Relaxed point defects in ZrMn6GaSn5 (P-6m2)

Each is one defect in a periodic cell, named by the atoms that it adds and removes. Nearby atoms may have rearranged, and its site needn't be the most stable one. Unless it was free, the lattice is the bulk crystal's, which may come from another functional.

One Zr vacancy (Ga4Mn24Sn20Zr3), relaxed in r2SCAN:
51
Lattice="2.7639 4.7496 -8.9869 0 0 -17.9738 0 18.9983 -17.9738" pbc="T T T"
Sn 2.763 23.719 -42.681
Sn 2.749 20.68 -40.434
Sn 2.761 23.721 -38.895
Mn 1.429 16.602 -33.797
Sn 2.761 23.721 -33
Sn 2.731 17.435 -31.467
Sn 2.749 20.68 -31.461
Sn 2.763 14.228 -29.932
Mn 0.038 14.238 -29.164
Mn 2.763 18.979 -29.167
Sn 2.763 23.719 -29.215
Mn 1.368 11.894 -29.135
Mn 1.419 16.662 -29.105
Ga 2.75 8.072 -26.961
Sn 2.761 11.038 -26.961
Ga 0.096 12.621 -26.961
Sn 0.062 15.755 -26.961
Zr 0.006 18.948 -26.961
Mn 1.385 7.174 -24.824
Mn 1.368 11.894 -24.786
Mn 0.038 14.238 -24.757
Mn 1.419 16.662 -24.817
Mn 2.763 18.979 -24.754
Sn 0.003 9.478 -23.989
Sn 2.763 14.228 -23.989
Sn 0.02 6.372 -22.48
Sn 2.731 17.435 -22.454
Mn 0 4.74 -20.187
Mn 2.724 9.476 -20.175
Mn 1.348 11.913 -20.151
Mn 1.379 2.43 -20.081
Mn 1.399 7.135 -20.144
Mn 1.429 16.602 -20.124
Ga 2.668 7.872 -17.974
Zr 0.006 9.482 -17.974
Sn 2.699 11.041 -17.974
Ga 0.016 12.712 -17.974
Zr 2.761 14.223 -17.974
Sn 0.007 15.78 -17.974
Mn 1.379 2.43 -15.866
Mn 0 4.74 -15.761
Mn 1.399 7.135 -15.804
Mn 2.724 9.476 -15.773
Mn 1.348 11.913 -15.797
Sn 0.025 3.126 -13.49
Sn 0.02 6.372 -13.467
Sn 0.003 9.478 -11.958
Mn 1.33 2.34 -11.128
Mn 1.385 7.174 -11.124
Mn 1.33 2.34 -6.846
Sn 0.025 3.126 -4.484

One Mn vacancy (Ga4Mn23Sn20Zr4, net moment 3.1 μB), relaxed in r2SCAN:
51
Lattice="2.7639 4.7496 -8.9869 0 0 -17.9738 0 18.9983 -17.9738" pbc="T T T"
Sn 2.762 20.641 -40.435
Sn 2.574 20.63 -35.827
Mn 1.417 16.64 -33.819
Sn 0.017 18.973 -33.003
Sn 2.751 20.624 -31.455
Sn 2.76 17.386 -31.434
Sn 0.006 18.974 -29.944
Mn 2.753 9.484 -29.176
Mn 1.352 11.918 -29.084
Mn 0 14.265 -29.083
Mn 2.763 18.969 -29.142
Mn 1.393 16.624 -29.024
Sn 2.756 11.005 -26.965
Ga 0.001 12.724 -26.951
Zr 2.728 14.234 -26.968
Zr 0.021 19.028 -26.986
Zr 2.731 23.644 -26.982
Ga 2.763 17.456 -26.946
Mn 1.463 7.106 -24.842
Mn 1.356 11.906 -24.833
Mn 0.003 14.237 -24.754
Mn 1.381 16.654 -24.828
Sn 0.025 9.475 -23.996
Sn 0.019 18.994 -24.015
Sn 0.008 6.4 -22.471
Sn 2.757 11.12 -22.473
Sn 0.005 18.984 -20.958
Sn 0.017 9.472 -20.949
Sn 2.749 14.243 -20.942
Mn 1.346 2.408 -20.104
Mn 1.413 7.15 -20.112
Mn 1.35 11.893 -20.091
Mn 1.407 16.661 -20.089
Ga 0.017 3.199 -17.982
Ga 2.75 7.962 -17.979
Zr 2.746 14.221 -17.973
Sn 0.002 15.747 -17.968
Mn 0.076 4.688 -15.79
Mn 1.411 7.144 -15.849
Mn 1.358 11.906 -15.845
Mn 0.007 14.23 -15.764
Sn 0.01 9.482 -15.009
Sn 0.085 3.088 -13.526
Sn 0.003 12.661 -13.462
Mn 0.005 4.718 -11.198
Mn 1.356 2.398 -11.12
Mn 1.402 7.149 -11.139
Sn 0.01 6.253 -8.993
Mn 1.354 2.402 -6.862
Mn 0 4.727 -6.794
Sn 0.003 3.138 -4.506

One Ga vacancy (Ga3Mn24Sn20Zr4, net moment 0.5 μB), relaxed in r2SCAN:
51
Lattice="2.7639 4.7496 -8.9869 0 0 -17.9738 0 18.9983 -17.9738" pbc="T T T"
Sn 2.755 23.721 -41.959
Sn 2.751 20.608 -40.43
Mn 2.761 18.988 -38.115
Sn 2.375 20.739 -36.112
Ga 2.756 17.463 -35.956
Mn 2.753 19.024 -33.864
Mn 1.405 16.662 -33.815
Sn 2.731 14.245 -32.971
Sn 2.753 17.407 -31.466
Sn 2.73 11.118 -31.429
Sn 2.762 14.229 -29.912
Sn 0.017 18.998 -29.912
Mn 2.763 18.966 -29.157
Mn 1.352 11.898 -29.055
Mn 1.374 16.638 -29.054
Zr 2.733 23.592 -26.965
Mn 2.71 7.946 -26.886
Sn 2.762 10.86 -26.944
Zr 2.761 14.175 -26.95
Zr 0.083 19.046 -26.942
Mn 1.371 16.611 -24.953
Mn 1.346 11.912 -24.864
Mn 2.752 18.955 -24.778
Mn 1.397 7.145 -24.687
Mn 2.744 9.494 -24.638
Sn 0.002 18.976 -23.98
Sn 2.751 17.376 -22.482
Sn 2.756 7.889 -22.394
Sn 2.748 11.156 -22.448
Sn 0.008 15.871 -22.447
Sn 0.014 18.948 -20.937
Mn 0.044 4.676 -20.217
Mn 2.758 9.482 -20.117
Mn 1.345 11.883 -20.079
Mn 1.411 16.644 -20.102
Mn 1.403 7.143 -20.044
Ga 2.755 7.971 -17.952
Ga 0.008 12.703 -17.989
Zr 2.708 14.249 -17.979
Sn 0.02 15.741 -17.97
Mn 1.41 7.142 -15.855
Mn 1.351 11.886 -15.874
Mn 1.332 2.389 -15.74
Sn 0.013 9.471 -15.001
Sn 0.002 9.481 -11.959
Mn 1.481 7.102 -11.19
Mn 1.355 2.401 -11.087
Sn 0.158 6.341 -8.97
Mn 1.361 2.395 -6.848
Mn 0.003 4.727 -6.792
Sn 0.095 3.087 -4.479

One Sn vacancy (Ga4Mn24Sn19Zr4, net moment 0.7 μB), relaxed in r2SCAN:
51
Lattice="2.7639 4.7496 -8.9869 0 0 -17.9738 0 18.9983 -17.9738" pbc="T T T"
Sn 2.76 20.483 -35.983
Zr 2.753 23.692 -35.931
Mn 1.425 16.641 -33.816
Sn 0.04 19 -32.97
Sn 0.016 15.869 -31.454
Sn 2.763 17.489 -31.454
Sn 0.04 19 -29.939
Mn 2.759 9.486 -29.179
Mn 0.001 14.199 -29.181
Mn 1.352 11.889 -29.106
Mn 1.425 16.641 -29.092
Ga 2.734 7.962 -26.986
Ga 0.033 12.7 -26.951
Zr 2.753 23.692 -26.978
Zr 0.008 9.475 -26.944
Sn 2.76 20.483 -26.926
Mn 1.41 16.613 -24.877
Mn 1.417 7.146 -24.825
Mn 2.763 9.459 -24.766
Mn 1.356 11.891 -24.814
Mn 0.004 14.258 -24.775
Sn 0.001 9.469 -23.968
Sn 2.727 14.243 -23.982
Sn 0 18.944 -23.961
Sn 0.005 6.425 -22.467
Sn 2.745 11.104 -22.467
Sn 2.646 17.288 -22.467
Sn 0.001 9.469 -20.967
Sn 2.727 14.243 -20.953
Sn 0 18.944 -20.974
Mn 2.763 9.459 -20.169
Mn 0.004 14.258 -20.159
Mn 1.351 2.402 -20.108
Mn 1.417 7.146 -20.11
Mn 1.356 11.891 -20.121
Mn 1.41 16.613 -20.057
Sn 0.003 6.264 -17.975
Zr 0.008 9.475 -17.99
Ga 0.033 12.7 -17.983
Ga 2.734 7.962 -17.948
Mn 1.348 2.374 -15.902
Mn 1.393 7.15 -15.828
Mn 2.759 9.486 -15.755
Mn 1.352 11.889 -15.828
Mn 0.001 14.199 -15.753
Sn 0.127 3.046 -13.48
Sn 2.761 7.892 -13.48
Mn 1.348 2.374 -11.059
Mn 1.393 7.15 -11.133
Sn 0.003 6.264 -8.986
Mn 1.351 2.402 -6.853
